Relaxed crystal structures

CaAl2SiO4(OH)4 (I41/a), relaxed in r2SCAN:
{"group": "I4_1/a", "origin": 2, "cell": {"a": 4.941, "c": 23.203}, "sites": [["Ca", "4a", 0, 0.25, 0.125], ["Al", "8e", 0, 0.25, 0.2846], ["H", "16f", 0.1175, 0.0632, 0.4665], ["Si", "4b", 0, 0.25, 0.625], ["O", "16f", 0.1312, 0.495, 0.6634], ["O", "16f", 0.1704, 0.061, 0.22]]}

Si12B13O24N13 (P-6), relaxed in r2SCAN:
{"group": "P-6", "cell": {"a": 9.042, "c": 11.009}, "sites": [["Si", "6l", 0.3336, 0.0002, 0.3536], ["Si", "6l", 0.6668, -0.0001, 0.3536], ["O", "3k", 0.3338, 0.0005, 0.5], ["O", "3k", 0.6669, -0.0001, 0.5], ["O", "6l", 0.3101, 0.1551, 0.3048], ["O", "6l", 0.9766, 0.4885, 0.3049], ["O", "6l", 0.6433, 0.8214, 0.305], ["B", "1a", 0, 0, 0], ["B", "3j", 0.0772, 0.3076, 0], ["B", "3j", 0.1538, 0.6152, 0], ["B", "3j", 0.3077, 0.2305, 0], ["B", "3j", 0.5384, 0.1539, 0], ["N", "1c", "1/3", "2/3", 0], ["N", "3j", 0.4099, 0.9743, 0], ["N", "3j", 0.4872, 0.2821, 0], ["N", "3j", 0.641, 0.8978, 0], ["N", "3j", 0.8717, 0.8206, 0]]}

Si4B4O7N4H2 (Pm), relaxed in r2SCAN:
{"group": "Pm", "cell": {"a": 5.012, "b": 13.654, "c": 4.995, "beta": 119.98}, "sites": [["Si", "2c", 0.315, 0.3859, 0.6667], ["Si", "2c", 0.6552, 0.3082, 0.3354], ["H", "2c", 0.6758, 0.2035, 0.4089], ["O", "1b", 0.3075, 0.5, 0.7437], ["O", "2c", 0.5613, 0.3696, 0.553], ["O", "2c", -0.0172, 0.3497, 0.3942], ["O", "2c", 0.4046, 0.3225, -0.0268], ["B", "1a", 0.8437, 0, 0.7339], ["B", "1a", 0.3437, 0, 0.734], ["B", "1a", 0.8437, 0, 0.234], ["B", "1a", 0.3438, 0, 0.234], ["N", "1a", 1.0106, 0, 0.5675], ["N", "1a", 0.5106, 0, 0.5675], ["N", "1a", 1.0106, 0, 0.0676], ["N", "1a", 0.5106, 0, 0.0675]]}

Si4B4O7N4H2 (C2), relaxed in r2SCAN:
{"group": "C2", "cell": {"a": 8.643, "b": 4.994, "c": 23.7, "beta": 95.01}, "sites": [["Si", "4c", 0.1746, 0.76, 0.2329], ["Si", "4c", 0.2181, 0.259, 0.3096], ["Si", "4c", 0.9731, 0.468, 0.3856], ["Si", "4c", 0.2276, 0.7585, 0.4619], ["O", "4c", 0.1515, 0.0529, 0.2609], ["O", "4c", 0.2401, 0.5498, 0.2819], ["O", "4c", 0.3848, 0.1553, 0.3373], ["O", "4c", 0.0972, 0.2784, 0.3578], ["O", "4c", 0.3491, 0.7806, 0.414], ["O", "4c", 0.0614, 0.6575, 0.4335], ["O", "4c", 0.2053, 0.0479, 0.4903], ["H", "4c", 0.2908, 0.7804, 0.191], ["H", "4c", 0.022, 0.6706, 0.2065], ["B", "4c", 0.1841, 0.5867, 0.0729], ["B", "4c", 0.1841, 0.0867, 0.073], ["B", "4c", 0.434, 0.8367, 0.073], ["B", "4c", 0.434, 0.3367, 0.0729], ["N", "4c", 0.8507, 0.5867, 0.0729], ["N", "4c", 0.8507, 0.0867, 0.0728], ["N", "4c", 0.1007, 0.8367, 0.0729], ["N", "4c", 0.1008, 0.3367, 0.0733]]}

Si4B4O7N4H2 (P-1), relaxed in r2SCAN:
{"group": "P-1", "cell": {"a": 5.014, "b": 4.998, "c": 25.654, "alpha": 87.39, "beta": 93.12, "gamma": 120.01}, "sites": [["Si", "2i", 0.2814, 0.1522, 0.2313], ["Si", "2i", 0.3197, 0.1257, 0.436], ["Si", "2i", 0.9503, 0.4783, 0.2727], ["Si", "2i", 0.9705, 0.4634, 0.3945], ["H", "2i", 0.2899, 0.2334, 0.1755], ["H", "2i", 0.3557, 0.188, 0.492], ["O", "2i", 0.0331, 0.7887, 0.2388], ["O", "2i", 0.0648, 0.7656, 0.4281], ["O", "2i", 0.6138, 0.2085, 0.2534], ["O", "2i", 0.6403, 0.1883, 0.4128], ["O", "2i", 0.1938, 0.3646, 0.2642], ["O", "2i", 0.2186, 0.35, 0.4044], ["O", "2i", 0.9561, 0.5486, 0.3335], ["B", "2i", 0.4318, 0.5754, 0.0672], ["B", "2i", 0.9318, 0.5755, 0.0672], ["B", "2i", 0.4318, 0.0755, 0.0672], ["B", "2i", 0.9318, 0.0754, 0.0672], ["N", "2i", 0.5987, 0.409, 0.0672], ["N", "2i", 0.0987, 0.409, 0.0672], ["N", "2i", 0.5987, 0.909, 0.0674], ["N", "2i", 0.0987, 0.909, 0.0672]]}
